Relaxed structures from a DFT study of interstitial H in a stack of amorphous Ta2O5 between TiN(001) electrodes with 5.2 more O per nm²

They can include metastable forms and reference structures, such as a clean host or a free molecule. Learned potentials proposed many of the starting structures, and made any amorphous part.

A periodic cell (HN65O112Ta40Ti65), relaxed in r2SCAN:
283
Lattice="10.79 0 0 0 10.79 0 -1.1909 1.031 29.9205" pbc="T T T"
Ti 9.655 1.359 0.025
Ti 10.451 7.917 0.013
Ti 7.134 2.922 0.087
Ti 0.607 3.8 0.095
Ti 6.356 7.152 0.081
Ti 1.334 10.442 0.097
N 2.616 4.223 0.214
N 0.099 5.89 0.249
N 8.41 7.523 0.24
N 7.567 0.881 0.293
N 0.972 1.736 0.284
N 5.066 2.534 0.257
N 9.231 3.353 0.296
N 6.777 5.02 0.283
N 4.233 6.741 0.251
N 1.798 8.396 0.279
N 5.948 9.227 0.274
N 10.073 10.027 0.292
N 3.42 0.104 0.38
Ti 5.511 0.489 0.384
N 5.51 0.493 2.323
N 9.664 1.32 2.316
Ti 0.952 1.743 2.347
N 7.16 2.972 2.297
Ti 9.238 3.405 2.338
N 0.534 3.816 2.286
Ti 2.615 4.222 2.313
N 4.675 4.645 2.289
Ti 6.761 5.062 2.314
N 8.828 5.464 2.314
Ti 0.108 5.889 2.31
N 2.184 6.3 2.295
Ti 4.242 6.704 2.3
N 6.337 7.121 2.285
Ti 8.419 7.531 2.324
N 10.486 7.952 2.293
Ti 1.792 8.363 2.324
N 3.85 8.791 2.321
N 8 9.612 2.311
Ti 10.076 10.024 2.336
N 1.347 10.446 2.302
Ti 3.383 0.085 2.385
Ti 7.635 0.898 2.379
N 3.016 2.16 2.368
Ti 5.052 2.613 2.363
Ti 5.922 9.155 2.367
Ti 5.518 0.49 4.421
N 0.938 1.738 4.448
Ti 7.164 2.992 4.447
Ti 0.52 3.827 4.439
N 2.605 4.233 4.424
Ti 4.681 4.648 4.438
Ti 8.824 5.468 4.444
N 0.106 5.887 4.428
N 4.263 6.715 4.438
Ti 6.344 7.128 4.427
N 8.407 7.543 4.448
N 1.769 8.374 4.431
Ti 7.997 9.618 4.448
Ti 1.351 10.442 4.44
N 7.587 0.908 4.479
Ti 9.648 1.329 4.45
Ti 3.022 2.161 4.506
N 5.096 2.574 4.464
N 9.239 3.4 4.455
N 6.751 5.057 4.464
Ti 2.181 6.301 4.456
Ti 10.472 7.946 4.455
Ti 3.852 8.787 4.463
N 5.926 9.201 4.459
N 10.065 10.038 4.453
N 3.43 10.864 4.47
Ti 0.894 1.716 6.542
Ti 2.627 4.253 6.535
Ti 0.073 5.882 6.535
Ti 1.768 8.387 6.524
N 5.516 0.499 6.577
Ti 7.602 0.908 6.591
N 9.647 1.331 6.607
N 3.022 2.154 6.62
Ti 5.147 2.597 6.576
N 7.172 2.995 6.626
Ti 9.209 3.409 6.583
N 0.522 3.817 6.565
N 4.69 4.642 6.578
Ti 6.75 5.077 6.624
N 8.814 5.481 6.577
N 2.184 6.303 6.584
Ti 4.3 6.69 6.553
N 6.335 7.129 6.59
Ti 8.374 7.536 6.589
N 10.471 7.967 6.584
N 3.849 8.784 6.577
Ti 5.938 9.209 6.576
N 7.996 9.627 6.598
Ti 10.057 10.059 6.56
N 1.349 10.452 6.577
Ti 3.435 10.857 6.553
N 0.965 1.729 8.594
Ti 3.004 2.152 8.6
N 9.254 3.433 8.612
N 2.609 4.215 8.568
N 0.096 5.896 8.594
N 4.254 6.697 8.639
N 8.389 7.55 8.634
N 1.753 8.361 8.565
N 5.911 9.211 8.581
N 3.425 10.893 8.611
N 7.596 0.924 8.695
N 5.105 2.562 8.657
N 6.748 5.087 8.717
Ti -0.275 7.983 8.733
Ti 3.822 8.746 8.749
N 10.063 10.068 8.654
Ti 0.524 3.845 8.778
Ti 2.187 6.29 8.771
Ti 7.227 3.026 8.947
Ti 1.343 10.46 8.924
Ti 5.508 0.502 8.962
Ti 9.7 1.333 9.005
Ti 6.283 7.147 9.028
Ti 7.987 9.633 8.982
Ti 4.614 4.568 9.106
Ti 8.844 5.551 9.122
O 0.583 3.748 10.542
O 3.646 8.873 10.526
O 2.183 6.116 10.636
O -0.291 7.984 10.563
O 7.512 3.202 10.723
O 7.732 9.542 10.74
O 1.605 10.463 10.675
O 5.229 11.082 10.684
O 10.008 1.513 10.772
O 4.291 4.245 10.785
O 6.174 7.467 10.766
O 9.001 5.838 10.868
O 3.17 1.73 11.329
Ta 3.433 10.528 11.437
Ta 0.187 2.625 12.056
Ta 9.862 7.227 12.105
Ta 6.655 8.771 12.214
Ta 2.195 5.707 12.417
O 5.732 2.733 12.46
Ta 3.904 3.093 12.517
Ta 7.476 3.501 12.61
O 9.524 3.52 12.708
O 1.856 3.682 12.68
O 4.76 9.604 12.663
O 8.154 7.758 12.803
O 0.341 6.021 12.863
O 2.808 7.341 12.991
O -0.078 8.721 12.987
O 0.723 1.123 13.11
O 6.871 5.158 13.142
O 2.54 10.084 13.187
O 3.909 4.96 13.278
O 7.085 10.325 13.272
O 5.526 7.582 13.511
Ta 0.638 10.154 13.95
O 7.784 2.22 13.999
Ta 3.778 8.621 14.097
O 3.894 2.095 14.168
O 9.539 10.687 14.151
Ta 5.693 5.893 14.659
Ta 7.889 11.268 14.708
O 1.693 8.523 14.972
O 5.756 3.971 15.111
O 7.254 6.665 15.307
O 4.126 7.001 15.365
O 4.308 9.774 15.527
O 6.089 1.066 15.754
Ta 4.752 2.526 15.827
O 0.632 10.599 15.816
O 9.799 7.968 15.859
O 7.288 9.709 15.85
O 3.211 3.551 16.228
O 1.104 5.779 16.242
O 8.977 1.048 16.509
Ta 0.871 7.599 16.489
Ta 8.01 8.064 16.5
O 0.682 2.746 16.65
O 5.546 5.718 16.874
Ta 0.167 1.066 17.135
Ta 5.437 10.317 17.053
O 5.788 8.393 17.206
Ta 1.881 4.285 17.347
O 4.2 1.266 17.362
O 2.544 8.023 17.39
H 5.698 3.344 17.512
Ta 4.186 7.063 17.483
O 8.14 3.392 17.562
O 8.12 6.432 17.773
Ta 6.97 4.847 17.857
O 3.15 5.523 17.998
O 8.547 8.895 18.101
O 1.605 11.223 18.213
O 6.798 11.167 18.207
Ta 8.182 1.635 18.327
O 0.079 7.579 18.291
O 4.175 10.022 18.644
O 9.942 1.149 18.805
O 2.547 2.927 18.776
O 0.567 4.453 18.801
Ta 3.176 1.023 19.148
O 4.631 7.457 19.244
Ta 9.287 7.604 19.365
O 6.664 4.95 19.601
O 8.02 2.35 20.103
O 7.352 7.865 20.221
Ta 1.224 3.561 20.318
O 9.01 6.024 20.33
Ta 3.713 8.77 20.312
O 4.704 1.249 20.364
O 1.896 1.757 20.741
O 2.597 10.348 20.656
O 9.659 8.815 20.827
O 2.411 4.738 21.004
O 2.746 7.425 21.113
O -0.44 3.397 21.236
Ta 7.161 6.215 21.241
O 7.112 10.548 21.16
O 5.291 5.976 21.456
O 4.863 9.17 21.662
Ta 8.526 3.031 21.818
Ta 8.091 9.121 21.861
Ta 5.666 0.819 21.988
Ta 3.529 5.889 22.21
O 7.893 4.704 22.268
O 6.716 2.243 22.358
Ta 2.089 11.474 22.43
O 7.458 7.492 22.685
O 3.999 1.395 22.925
O 0.425 11 23.055
O 3.986 4.308 23.174
O 1.766 5.902 23.231
O 9.174 2.09 23.312
O 1.815 2.388 23.308
O 8.825 10.011 23.32
O 4.152 7.245 23.454
O 2.846 9.927 23.451
O 5.839 10.36 23.555
Ta 4.445 9.089 23.793
Ta 3.341 2.915 24.347
Ta 9.719 11.409 24.386
Ta 1.374 5.85 24.989
O 0.462 7.587 25.021
O 5.159 3.006 25.285
O 2.423 4.202 25.351
O 0.302 1.323 25.547
O -0.274 5.015 25.457
O 4.601 8.735 25.641
O 8.36 1.191 25.741
O 3.022 1.424 25.678
O 7.855 4.243 25.865
O 9.571 9.958 25.862
O 5.482 5.899 25.962
O 2.649 6.829 26.035
O 1.332 9.805 26.32
Ta 6.073 4.154 26.358
O 9.205 7.193 26.412
Ta -0.064 8.537 26.532
Ta 9.141 5.408 26.731
Ta 4.331 7.164 26.74
Ta 1.681 11.647 26.82
Ta 8.793 11.183 27.398
O 1.888 2.509 28.03
O 0.791 7.598 28.05
O 5.841 3.727 28.13
O 3.699 5.846 28.138
O 7.623 5.995 28.058
O 7.077 10.704 28.098
O -0.074 11.456 28.126
O 8.547 2.184 28.183
O -0.642 4.824 28.183
O 5.053 8.13 28.195
O 9.363 9.242 28.151
O 2.726 10.532 28.191
Ti 1.851 3.063 29.7
Ti 7.611 6.392 29.767
Ti 1.006 7.401 29.815
Ti 2.684 9.924 29.832
Ti 3.475 5.659 29.871
Ti 6.783 10.663 29.897

A periodic cell (HN65O112Ta40Ti65), relaxed in r2SCAN:
283
Lattice="10.79 0 0 0 10.79 0 -1.1909 1.031 29.9205" pbc="T T T"
Ti 10.454 7.917 0.037
Ti 7.978 9.634 0
Ti 9.657 1.362 0.051
Ti 7.14 2.924 0.107
Ti 0.613 3.8 0.117
Ti 6.362 7.157 0.109
Ti 1.345 10.447 0.132
N 2.625 4.223 0.231
N 7.573 0.884 0.312
N 0.979 1.739 0.303
N 5.071 2.539 0.274
N 9.236 3.354 0.314
N 6.782 5.02 0.298
N 0.105 5.893 0.263
N 4.238 6.744 0.266
N 8.417 7.524 0.255
N 1.808 8.397 0.294
N 5.952 9.227 0.29
N 10.076 10.03 0.302
N 3.425 0.106 0.395
Ti 5.515 0.49 0.402
N 5.515 0.492 2.343
N 9.669 1.319 2.338
N 7.164 2.971 2.319
N 0.539 3.815 2.303
Ti 2.62 4.22 2.329
N 4.68 4.644 2.308
Ti 6.767 5.059 2.332
N 8.833 5.462 2.329
Ti 0.111 5.887 2.325
N 2.189 6.297 2.313
Ti 4.247 6.703 2.316
N 6.341 7.118 2.3
Ti 8.422 7.528 2.342
N 10.491 7.951 2.306
Ti 1.8 8.362 2.337
N 3.855 8.789 2.337
N 8.004 9.611 2.327
N 1.351 10.445 2.316
Ti 3.392 0.082 2.401
Ti 7.635 0.898 2.397
Ti 0.96 1.743 2.364
N 3.021 2.159 2.386
Ti 5.055 2.609 2.379
Ti 9.245 3.406 2.358
Ti 5.926 9.158 2.382
Ti 10.078 10.024 2.352
Ti 5.521 0.485 4.433
N 2.61 4.227 4.44
N 0.109 5.881 4.439
N 4.267 6.708 4.449
Ti 6.345 7.123 4.44
N 1.771 8.37 4.44
Ti 1.354 10.441 4.45
N 7.591 0.903 4.493
Ti 9.653 1.326 4.477
N 0.943 1.734 4.465
Ti 3.029 2.156 4.532
N 5.1 2.568 4.483
Ti 7.169 2.985 4.478
N 9.244 3.396 4.473
Ti 0.527 3.821 4.455
Ti 4.683 4.642 4.461
N 6.755 5.052 4.481
Ti 8.827 5.463 4.461
Ti 2.185 6.294 4.478
N 8.411 7.537 4.461
Ti 10.479 7.943 4.473
Ti 3.852 8.779 4.488
N 5.929 9.196 4.472
Ti 8.003 9.614 4.471
N 10.07 10.034 4.463
N 3.435 10.86 4.487
Ti 0.071 5.874 6.545
Ti 1.767 8.388 6.532
N 5.52 0.49 6.603
Ti 7.596 0.901 6.595
N 9.652 1.326 6.64
Ti 0.913 1.707 6.564
N 3.028 2.144 6.636
Ti 5.141 2.581 6.596
Ti 9.221 3.41 6.598
N 0.527 3.809 6.592
Ti 2.623 4.231 6.553
N 4.692 4.631 6.623
Ti 6.758 5.071 6.628
N 8.816 5.473 6.603
N 2.186 6.294 6.597
Ti 4.308 6.679 6.558
N 6.336 7.12 6.606
Ti 8.372 7.522 6.593
N 10.473 7.959 6.594
N 3.851 8.772 6.588
Ti 5.939 9.199 6.58
N 8.001 9.619 6.625
Ti 10.065 10.051 6.564
N 1.355 10.445 6.594
Ti 3.441 10.854 6.571
N 7.176 2.987 6.655
N 0.969 1.717 8.613
Ti 3.021 2.136 8.622
N 9.269 3.434 8.632
N 2.612 4.21 8.587
N 0.091 5.885 8.614
N 8.385 7.534 8.645
N 1.749 8.359 8.572
N 5.913 9.196 8.591
N 7.595 0.908 8.704
N 5.113 2.552 8.695
N 6.742 5.082 8.737
Ti 2.183 6.281 8.726
N 4.259 6.676 8.652
Ti -0.271 7.97 8.707
Ti 3.818 8.733 8.701
N 10.067 10.061 8.657
N 3.434 10.864 8.652
Ti 0.525 3.839 8.779
Ti 9.695 1.317 8.934
Ti 7.208 3.002 8.901
Ti 8.004 9.627 8.923
Ti 1.338 10.447 8.928
Ti 5.525 0.465 8.971
Ti 4.616 4.596 9.03
Ti 6.284 7.144 9.037
Ti 8.841 5.541 9.109
O 3.63 8.786 10.532
O 0.658 3.738 10.582
O 2.138 6.164 10.638
O -0.32 8.009 10.57
O 7.54 3.154 10.72
O 7.772 9.546 10.734
O 1.6 10.447 10.693
O 5.266 10.97 10.715
O 10.008 1.483 10.783
O 4.246 4.302 10.814
O 6.157 7.476 10.799
O 8.985 5.829 10.898
O 3.229 1.691 11.209
Ta 3.446 10.417 11.385
Ta 0.191 2.544 11.988
Ta 9.822 7.233 12.069
Ta 6.686 8.835 12.141
Ta 3.932 3.065 12.3
Ta 2.144 5.679 12.368
O 5.761 2.765 12.477
Ta 7.56 3.475 12.565
O 9.571 3.469 12.715
O 2.001 3.708 12.687
O 4.752 9.501 12.68
O 0.349 6.043 12.837
O 8.139 7.794 12.813
O -0.111 8.744 13.004
O 0.825 1.126 13.122
O 2.92 7.215 13.055
O 6.966 5.135 13.205
O 2.548 10.012 13.177
O 7.053 10.401 13.234
O 4.124 4.962 13.358
O 5.625 7.576 13.633
Ta 0.625 10.157 13.938
O 7.748 2.272 14.025
O 3.87 2.102 14.09
Ta 3.745 8.595 14.124
O 9.534 10.795 14.101
Ta 5.527 5.8 14.359
Ta 7.862 11.293 14.681
O 1.701 8.498 14.931
O 5.754 4.066 15.522
O 4.193 6.886 15.477
O 4.257 9.761 15.55
O 6.029 1.067 15.735
Ta 4.632 2.509 15.71
O 7.053 6.32 15.766
O 9.68 7.919 15.817
O 7.264 9.704 15.786
O 0.518 10.467 15.853
O 3.149 3.601 16.21
O 0.967 5.819 16.201
Ta 0.779 7.646 16.442
O 8.904 1.083 16.494
Ta 7.915 8.085 16.53
O 0.612 2.727 16.563
Ta 5.387 10.327 17.047
Ta 0.105 1.058 17.1
O 5.773 8.397 17.212
O 4.196 1.384 17.333
Ta 1.759 4.309 17.291
O 2.474 8.058 17.342
Ta 7.029 5.113 17.402
O 7.622 3.308 17.459
Ta 4.07 7.051 17.525
O 5.266 5.467 17.616
O 8.263 6.493 17.886
O 2.853 5.627 18.03
O 8.513 8.957 18.048
O 6.757 11.154 18.22
O 1.579 11.289 18.168
Ta 8.094 1.652 18.303
O 0.059 7.701 18.263
O 4.115 10.108 18.595
O 2.506 2.988 18.745
O 0.445 4.392 18.75
O 9.902 1.221 18.753
Ta 3.121 1.109 19.134
O 4.545 7.57 19.243
Ta 9.301 7.703 19.388
O 6.882 5.029 19.483
H 5.98 4.728 19.661
O 8.006 2.4 20.058
O 7.373 7.93 20.193
O 4.671 1.3 20.333
Ta 1.19 3.623 20.302
Ta 3.642 8.864 20.319
O 9.109 6.166 20.43
O 2.513 10.429 20.615
O 1.894 1.846 20.743
O 9.65 8.963 20.812
O 2.381 4.829 20.955
O 7.124 10.617 21.145
O -0.456 3.433 21.236
Ta 7.218 6.287 21.235
O 2.751 7.505 21.158
O 5.339 5.919 21.342
O 4.833 9.336 21.611
Ta 8.504 3.051 21.807
Ta 8.092 9.213 21.876
Ta 5.624 0.842 21.965
O 7.898 4.734 22.243
Ta 3.567 5.91 22.184
O 6.685 2.275 22.304
Ta 2.061 11.515 22.438
O 7.44 7.558 22.668
O 4.001 1.425 22.922
O 0.405 11.051 23.048
O 3.987 4.335 23.141
O 1.84 5.97 23.235
O 9.143 2.125 23.308
O 1.82 2.423 23.318
O 8.817 10.065 23.342
O 4.276 7.289 23.359
O 2.841 9.96 23.431
O 5.854 10.378 23.545
Ta 4.45 9.126 23.793
Ta 3.346 2.946 24.371
Ta 9.702 11.471 24.437
Ta 1.383 5.909 24.985
O 0.459 7.624 25.023
O 5.165 3.061 25.282
O 2.439 4.245 25.339
O -0.251 5.047 25.464
O 0.309 1.355 25.555
O 4.573 8.745 25.625
O 3.018 1.462 25.684
O 8.364 1.232 25.77
O 7.873 4.261 25.876
O 9.567 9.991 25.879
O 5.502 5.933 25.988
O 2.658 6.859 26.034
O 1.328 9.832 26.327
Ta 6.092 4.186 26.38
O 9.217 7.21 26.429
Ta -0.067 8.563 26.555
Ta 9.161 5.422 26.749
Ta 4.337 7.18 26.777
Ta 1.689 11.665 26.849
Ta 8.804 11.194 27.44
O 1.898 2.52 28.046
O 5.844 3.735 28.14
O 3.7 5.866 28.146
O 7.634 5.992 28.068
O 0.799 7.617 28.056
O 7.085 10.708 28.116
O -0.06 11.47 28.138
O 8.552 2.194 28.205
O -0.627 4.832 28.197
O 5.062 8.158 28.206
O 9.376 9.255 28.166
O 2.736 10.55 28.198
Ti 1.857 3.069 29.725
Ti 7.616 6.391 29.784
Ti 1.013 7.408 29.829
Ti 2.69 9.928 29.845
Ti 3.48 5.661 29.892

A periodic cell (HN65O112Ta40Ti65), relaxed in r2SCAN:
283
Lattice="10.79 0 0 0 10.79 0 -1.1909 1.031 29.9205" pbc="T T T"
Ti 4.665 4.624 0.001
Ti 10.456 7.918 0.04
Ti 7.979 9.636 0.001
Ti 9.659 1.365 0.051
Ti 7.142 2.929 0.109
Ti 0.614 3.803 0.117
Ti 6.364 7.157 0.109
Ti 1.348 10.45 0.131
N 2.625 4.225 0.232
N 7.574 0.886 0.31
N 0.981 1.741 0.3
N 5.07 2.541 0.274
N 9.237 3.357 0.312
N 6.784 5.021 0.299
N 0.106 5.896 0.262
N 4.238 6.748 0.268
N 8.418 7.526 0.255
N 1.809 8.4 0.293
N 5.953 9.229 0.29
N 10.078 10.033 0.299
N 3.426 0.109 0.394
Ti 5.516 0.494 0.401
N 5.516 0.494 2.342
N 9.67 1.321 2.336
N 7.165 2.973 2.316
N 0.539 3.818 2.302
Ti 2.619 4.222 2.332
N 4.681 4.646 2.304
Ti 6.77 5.061 2.333
N 8.834 5.465 2.327
Ti 0.112 5.89 2.325
N 2.19 6.3 2.313
Ti 4.247 6.708 2.317
N 6.342 7.121 2.301
Ti 8.423 7.531 2.341
N 10.492 7.954 2.303
Ti 1.8 8.364 2.337
N 3.856 8.792 2.335
N 8.005 9.614 2.325
Ti 10.079 10.027 2.35
N 1.352 10.448 2.316
Ti 3.393 0.085 2.4
Ti 7.636 0.9 2.395
Ti 0.962 1.746 2.363
N 3.022 2.162 2.385
Ti 5.056 2.609 2.38
Ti 9.246 3.408 2.356
Ti 5.927 9.161 2.381
Ti 5.522 0.489 4.431
N 2.61 4.23 4.44
N 0.11 5.885 4.438
N 4.267 6.712 4.448
Ti 6.346 7.127 4.441
N 1.772 8.373 4.44
Ti 1.355 10.444 4.45
N 7.592 0.906 4.492
Ti 9.654 1.329 4.475
N 0.944 1.737 4.464
Ti 3.029 2.158 4.53
N 5.1 2.571 4.483
Ti 7.17 2.987 4.473
N 9.245 3.4 4.471
Ti 0.527 3.824 4.454
Ti 4.684 4.645 4.458
N 6.756 5.055 4.479
Ti 8.828 5.466 4.459
Ti 2.186 6.299 4.477
N 8.412 7.541 4.46
Ti 10.479 7.947 4.47
Ti 3.853 8.784 4.486
N 5.93 9.199 4.471
Ti 8.004 9.618 4.468
N 10.071 10.037 4.462
N 3.435 10.864 4.486
Ti 0.072 5.878 6.543
Ti 1.768 8.391 6.531
N 5.521 0.494 6.6
Ti 7.598 0.905 6.595
N 9.652 1.329 6.637
Ti 0.914 1.711 6.563
N 3.028 2.148 6.638
Ti 5.142 2.583 6.595
Ti 9.22 3.413 6.596
N 0.527 3.813 6.589
Ti 2.624 4.234 6.552
N 4.693 4.635 6.62
Ti 6.761 5.074 6.622
N 8.817 5.477 6.6
N 2.187 6.298 6.597
Ti 4.306 6.685 6.556
N 6.337 7.124 6.609
Ti 8.375 7.528 6.592
N 10.474 7.963 6.592
N 3.852 8.777 6.588
Ti 5.941 9.205 6.581
N 8.002 9.623 6.621
Ti 10.063 10.054 6.564
N 1.355 10.449 6.593
Ti 3.441 10.859 6.572
N 7.176 2.99 6.651
N 0.968 1.722 8.612
Ti 3.018 2.14 8.633
N 9.263 3.437 8.63
N 2.61 4.213 8.584
N 0.093 5.889 8.61
N 4.26 6.683 8.648
N 8.386 7.538 8.643
N 1.751 8.362 8.572
N 5.915 9.202 8.592
N 3.433 10.87 8.644
N 7.597 0.913 8.707
N 5.115 2.555 8.685
N 6.745 5.087 8.732
Ti 2.185 6.285 8.73
Ti -0.269 7.974 8.709
Ti 3.819 8.74 8.707
N 10.067 10.065 8.659
Ti 0.524 3.844 8.773
Ti 9.694 1.322 8.94
Ti 7.213 3.009 8.912
Ti 8.002 9.628 8.94
Ti 1.338 10.453 8.924
Ti 5.525 0.475 8.97
Ti 4.623 4.6 9.013
Ti 6.285 7.143 9.016
Ti 8.842 5.546 9.109
O 3.632 8.812 10.533
O 0.633 3.753 10.573
O 2.156 6.152 10.644
O -0.305 7.999 10.567
O 7.521 3.169 10.73
O 7.769 9.525 10.739
O 1.599 10.461 10.689
O 5.256 11.007 10.711
O 9.998 1.498 10.781
O 4.267 4.302 10.789
O 6.153 7.464 10.792
O 8.988 5.838 10.895
O 3.214 1.724 11.173
Ta 3.441 10.448 11.386
Ta 0.177 2.57 11.99
Ta 9.831 7.232 12.072
Ta 6.673 8.786 12.145
Ta 3.918 3.095 12.287
Ta 2.163 5.695 12.383
O 5.74 2.776 12.495
Ta 7.538 3.484 12.581
O 9.553 3.489 12.714
O 1.979 3.717 12.672
O 4.757 9.513 12.671
O 0.356 6.056 12.847
O 8.143 7.779 12.827
O 2.891 7.272 13.036
O -0.116 8.767 12.98
O 0.791 1.134 13.115
O 6.954 5.148 13.216
O 2.552 10.04 13.171
O 7.043 10.389 13.211
O 4.083 5.006 13.328
O 5.617 7.578 13.629
Ta 0.624 10.167 13.929
O 3.804 2.055 14.036
O 7.746 2.258 14.019
Ta 3.762 8.594 14.104
O 9.509 10.77 14.14
Ta 5.542 5.783 14.428
Ta 7.819 11.271 14.655
O 1.689 8.538 14.922
O 5.62 3.992 15.373
O 4.176 6.911 15.453
O 4.216 9.787 15.555
O 5.99 1.068 15.724
Ta 4.549 2.465 15.661
O 7.019 6.336 15.815
O 9.695 7.963 15.781
O 7.198 9.717 15.809
O 0.527 10.521 15.843
O 3.066 3.554 16.174
O 0.955 5.838 16.187
Ta 0.805 7.673 16.435
O 8.856 1.091 16.513
O 0.534 2.747 16.543
Ta 7.946 8.077 16.501
Ta 5.363 10.316 17.006
Ta -0.002 1.092 17.051
O 5.727 8.402 17.222
O 4.128 1.338 17.33
Ta 1.734 4.335 17.265
O 2.506 8.028 17.315
O 7.622 3.34 17.487
O 5.268 5.455 17.534
Ta 4.116 7.031 17.523
Ta 7.078 5.155 17.681
O 8.381 6.57 17.856
O 2.857 5.6 18.008
O 8.504 9.008 18.011
O 0.096 7.802 18.24
O 1.499 11.241 18.167
Ta 8.066 1.695 18.338
O 6.667 11.248 18.274
O 4.101 10.097 18.622
O 2.441 2.943 18.71
O 0.438 4.416 18.745
O 9.885 1.277 18.759
Ta 2.985 1.034 19.065
O 4.55 7.546 19.264
Ta 9.338 7.77 19.369
O 6.996 5.154 19.511
H 5.542 0.99 19.634
O 7.958 2.401 20.105
O 7.397 7.955 20.169
O 4.853 1.25 20.283
Ta 1.202 3.624 20.272
O 9.21 6.27 20.447
Ta 3.699 8.854 20.353
O 2.549 10.426 20.618
O 1.93 1.84 20.728
O 9.676 9.051 20.79
O 2.396 4.829 20.93
O -0.444 3.405 21.206
Ta 7.219 6.283 21.167
O 2.747 7.526 21.168
O 7.08 10.592 21.158
O 5.34 6.01 21.415
O 4.839 9.325 21.704
Ta 8.533 3.067 21.836
Ta 8.128 9.213 21.864
Ta 5.699 0.798 22.154
O 7.922 4.752 22.214
Ta 3.558 5.906 22.179
Ta 2.048 11.508 22.43
O 6.778 2.22 22.463
O 7.512 7.574 22.637
O 4.003 1.43 22.82
O 0.388 11.051 23.021
O 3.977 4.332 23.134
O 1.809 5.947 23.216
O 1.826 2.408 23.314
O 8.785 10.131 23.337
O 9.227 2.211 23.36
O 4.189 7.286 23.421
O 2.824 9.991 23.475
O 5.837 10.394 23.679
Ta 4.402 9.106 23.848
Ta 3.325 2.966 24.385
Ta 9.702 11.5 24.441
Ta 1.355 5.928 24.967
O 0.448 7.639 25.007
O 5.154 3.059 25.27
O 2.422 4.246 25.341
O -0.262 5.051 25.458
O 0.325 1.352 25.554
O 3.027 1.455 25.667
O 4.518 8.746 25.672
O 8.364 1.241 25.772
O 7.867 4.265 25.875
O 9.571 10.001 25.881
O 5.487 5.925 25.993
O 2.637 6.84 26.037
O 1.333 9.828 26.327
Ta 6.087 4.179 26.374
O 9.221 7.213 26.428
Ta -0.072 8.572 26.558
Ta 9.154 5.426 26.754
Ta 4.311 7.146 26.806
Ta 1.703 11.66 26.85
Ta 8.807 11.196 27.443
O 1.909 2.518 28.039
O 5.843 3.736 28.135
O 7.636 5.997 28.068
O 0.797 7.624 28.055
O 7.089 10.71 28.115
O -0.052 11.471 28.135
O 8.556 2.197 28.204
O -0.627 4.835 28.194
O 3.684 5.855 28.159
O 5.066 8.143 28.209
O 9.38 9.258 28.164
O 2.743 10.55 28.198
Ti 1.858 3.069 29.72
Ti 7.618 6.395 29.786
Ti 1.014 7.412 29.828
Ti 2.692 9.929 29.849
